Relaxed structures: amorphous In76Al17W7 oxide

A learned potential made each cell by melting and quenching, and DFT then relaxed it at 0 K.

A cell of the glass, with its volume free (Al6In28O60W3), relaxed in r2SCAN+rVV10:
97
Lattice="10.8672 0 0 0 10.8672 0 0 0 10.8672" pbc="T T T"
O 0.62 7.879 0.15
O 4.949 4.656 0.538
In 9.587 4.064 0.744
O 3.286 8.778 0.735
O 4.095 1.89 0.822
In 5.979 2.897 0.826
O 8.523 8.801 0.833
O 0.836 4.766 0.987
Al 0.24 1.243 1.066
O 7.041 0.909 1.189
O 8.117 5.6 1.154
O 0.081 10.357 1.249
In 3.057 5.359 1.271
O 9.583 2.09 1.393
O 5.526 9.445 1.87
In 1.461 8.714 1.978
O 1.196 1.957 2.351
Al 6.291 0.008 2.495
O 7.059 3.518 2.492
In 9.337 9.683 2.543
O 3.119 7.069 2.629
Al 4.111 8.626 2.617
In 3.251 1.918 2.753
O 9.488 4.363 2.871
O 6.336 6.495 2.871
O 2.902 4.102 2.962
W 7.646 5.291 3.024
In 0.728 3.941 3.11
O 2.895 9.877 3.076
O 5.239 1.181 3.293
O 10.804 8.456 3.345
In 8.835 2.408 3.468
O 7.44 10.058 3.624
O 8.713 6.822 3.748
O 0.763 5.833 3.942
O 9.656 0.428 3.977
Al 10.41 7.023 4.276
In 6.908 8.013 4.326
O 4.907 8.73 4.338
In 2.828 5.807 4.422
O 2.583 1.458 4.674
O 7.542 4.619 4.72
O 10.563 2.942 4.833
O 7.463 1.574 4.878
Al 5.7 1.806 4.885
O 4.773 6.048 4.97
In 0.563 0.997 5.12
In 3.425 10.231 5.109
O 4.91 3.27 5.331
O 8.552 8.974 5.551
O 1.415 10.064 5.637
W 8.299 10.773 5.618
O 4.772 0.765 5.949
O 2.157 4.34 5.975
O 2.531 7.239 6.025
O 10.451 7.24 6.04
In 5.974 4.863 6.129
O 6.796 7.058 6.291
In 3.196 2.535 6.413
In 4.654 7.606 6.352
O 9.714 0.406 6.6
In 0.096 3.814 6.784
In 0.997 8.543 6.855
O 7.049 10.742 6.854
O 1.141 1.898 7.082
In 8.69 7.177 7.117
O 4.039 9.366 7.127
O 9.078 5.051 7.236
O 6.873 3.517 7.506
In 2.514 5.714 7.59
O 4.599 5.787 7.709
In 5.08 0.177 7.921
O 4.025 2.096 8.298
O 9.513 2.734 8.254
In 10.754 1.006 8.542
O 1.09 4.542 8.487
O 1.463 7.338 8.483
W 8.214 4.033 8.587
O 0.614 9.85 8.715
O 9.008 7.834 9.027
O 7.117 5.423 9.295
O 3.574 10.448 9.545
O 6.301 0.103 9.624
In 5.035 5.872 9.734
O 9.209 0.327 9.845
O 9.57 5.004 9.826
In 2.249 8.774 9.774
In 2.985 1.584 9.97
In 0.666 5.923 10.025
O 7.57 2.772 10.144
O 5.882 7.727 10.149
O 2.94 6.112 10.2
In 10.001 9.283 10.234
O 0.977 1.566 10.346
Al 7.678 0.953 10.37
In 7.831 7.086 10.612
In 5.147 9.566 10.718

A cell of the glass, with its volume free (Al6In28O60W3), relaxed in r2SCAN+rVV10:
97
Lattice="10.7921 0 0 0 10.7921 0 0 0 10.7921" pbc="T T T"
In 2.345 4.61 0.042
In 1.016 7.446 0.117
In 10.593 10.462 0.232
In 6.931 3.235 0.255
O 4.246 5.555 0.36
In 8.612 8.012 0.504
O 3.045 2.592 0.577
In 5.697 8.517 0.969
O 0.615 5.631 1.132
O 1.831 10.65 1.155
O 6.13 1.542 1.264
O 10.41 8.741 1.452
O 4.404 9.98 1.483
In 7.977 0.656 1.831
O 2.374 7.838 1.772
O 7.48 9.325 1.843
O 6.742 4.528 1.9
In 9.257 4.974 1.863
O 2.788 4.584 2.207
O 1.122 2.375 2.342
O 8.616 2.87 2.314
O 8.63 6.886 2.286
In 4.9 5.463 2.365
Al 2.564 9.549 2.381
O 9.945 0.418 2.458
O 3.63 1.244 2.827
O 5.871 7.322 2.809
W 2.794 2.8 2.861
In 1.609 6.221 2.983
Al 10.319 9.579 3.028
In 5.22 10.782 3.417
In 10.231 2.372 3.503
O 4.756 3.636 3.55
Al 7.667 7.997 3.463
In 6.805 3.145 3.613
O 10.542 4.597 3.556
O 1.144 9.647 3.638
O 7.071 1.015 3.775
O 3.591 9.463 3.936
O 3.611 6.196 4.064
O 9.043 9.127 4.126
O 6.457 9.243 4.434
O 2.381 3.149 4.603
In 4.743 7.913 4.572
O 0.756 6.977 4.689
O 7.977 6.726 4.806
O 8.309 3.801 4.974
In 9.854 5.826 5.129
O 4.709 1.216 5.173
O 9.616 1.416 5.288
In 7.95 10.548 5.341
In 3.756 4.566 5.413
In 1.364 8.808 5.509
O 5.668 4.408 6.121
W 8.995 2.779 6.441
In 6.899 6.034 6.371
O 10.539 3.803 6.533
O 5.255 7.371 6.464
O 2.29 0.441 6.562
O 7.305 1.852 6.559
W 4.003 0.952 6.751
O 2.807 5.514 6.996
O 0.066 9.553 6.968
O 10.137 6.413 7.182
O 2.631 8.435 7.181
O 7.836 9.825 7.299
O 4.988 10.433 7.424
O 8.058 4.315 7.474
O 4.118 2.561 7.566
In 6.14 3.229 7.788
In 0.904 5.196 7.828
Al 3.213 6.97 7.977
O 7.613 7.174 8.015
In 6.045 8.658 8.03
O 9.293 1.927 8.126
In 9.607 8.344 8.113
In 1.723 10.112 8.285
In 7.9 0.358 8.971
O 4.662 7.236 8.955
In 8.416 5.568 9.114
O 2.074 6.388 9.317
O 6.419 1.873 9.387
O 0.944 3.907 9.429
O 6.29 4.658 9.436
O 3.269 0.422 9.481
O 0.79 9.052 9.696
O 0.776 1.112 9.829
O 8.977 9.524 9.799
In 10.183 2.655 9.872
O 9.775 6.911 9.903
O 6.196 9.757 9.889
Al 5.434 6.083 10.012
In 5.033 0.568 10.543
O 8.851 4.152 10.638
Al 2.262 1.112 10.789
O 8.89 1.194 10.756
O 6.72 7.015 10.768

A cell of the glass, with its volume free (Al6In30O63W3), relaxed in r2SCAN+rVV10:
102
Lattice="10.9811 0 0 0 10.9811 0 0 0 10.9811" pbc="T T T"
O 6.364 0.528 0.395
In 1.201 5.139 0.441
In 4.814 9.976 0.494
O 3.064 3.617 0.668
O 1.535 9.665 0.769
O 0.887 1.267 0.868
In 8.116 10.323 0.908
O 6.125 3.925 1.017
O 10.454 4.121 1.028
O 4.211 7.989 0.953
In 8.307 4.451 1.073
O 0.038 6.942 1.164
O 8.171 6.505 1.344
In 6.065 6.891 1.331
In 2.851 1.674 1.538
In 2.16 7.822 1.453
O 9.681 9.22 1.66
O 6.575 8.949 1.873
In 6.274 2.03 1.982
O 8.341 2.609 2.003
O 2.284 5.867 2.08
In 0.444 10.357 2.428
O 4.75 10.719 2.491
In 3.72 4.491 2.567
In 9.702 7.377 2.823
O 7.492 0.213 2.898
O 4.37 2.46 2.936
O 5.184 5.934 2.999
O 1.974 0.756 3.248
O 2.197 8.894 3.323
W 6.344 9.829 3.54
O 10.35 0.678 3.79
O 2.103 3.797 3.921
In 8.65 2.008 3.981
O 6.578 2.591 4.1
O 5.106 8.519 4.126
O 10.734 8.766 4.086
In 3.429 10.427 4.091
O 8.692 6.284 4.254
In 0.806 2.245 4.355
O 7.755 9.018 4.407
Al 4.756 6.815 4.453
O 9.992 3.518 4.635
O 0.397 6.02 4.703
O 5.678 0.061 4.842
Al 1.903 5.133 5.032
O 3.097 6.474 4.952
W 4.982 2.441 5.082
Al 9.844 5.221 5.105
In 1.478 7.963 5.094
In 9.591 10.034 5.21
O 3.497 1.366 5.371
O 4.431 4.107 5.416
O 8.515 0.79 5.777
O 5.838 6.47 5.812
In 7.713 7.354 5.879
O 2.996 9.569 5.979
O 0.824 1.948 6.433
O 5.885 2.227 6.591
O 1.752 4.758 6.726
O 9.042 5.561 6.71
In 6.643 0.217 6.76
O 9.168 8.558 6.76
O 0.034 10.424 6.785
In 2.163 0.323 6.907
O 1.009 7.646 7.132
O 6.544 9.012 7.106
In 4.847 5.307 7.242
In 9.941 1.26 7.435
In 4.435 9.033 7.608
O 9.185 3.186 7.683
O 4.882 0.083 7.934
Al 0.384 9.065 7.923
In 1.57 3.22 8.127
O 6.767 4.877 8.129
O 3.932 7.05 8.12
O 8.07 0.373 8.33
In 1.914 6.178 8.329
O 2.795 1.627 8.41
W 8.527 4.745 8.353
In 8.223 9.206 8.52
O 1.89 9.881 8.532
O 3.611 4.416 8.633
O 0.206 1.634 9.137
Al 4.287 1.184 9.155
O 10.299 8.99 9.299
O 0.78 4.67 9.398
O 9.091 6.108 9.4
O 5.508 2.386 9.469
O 4.686 8.971 9.675
In 7.408 1.691 9.857
O 8.397 3.605 10.045
Al 4.089 7.356 10.088
In 1.414 0.036 10.172
O 2.368 6.841 10.321
In 4.774 4.138 10.373
O 5.337 6.145 10.479
O 7.787 8.752 10.451
O 3.566 0.618 10.751
O 9.054 0.822 10.817
In 9.604 7.697 10.819
In 10.345 2.392 10.952
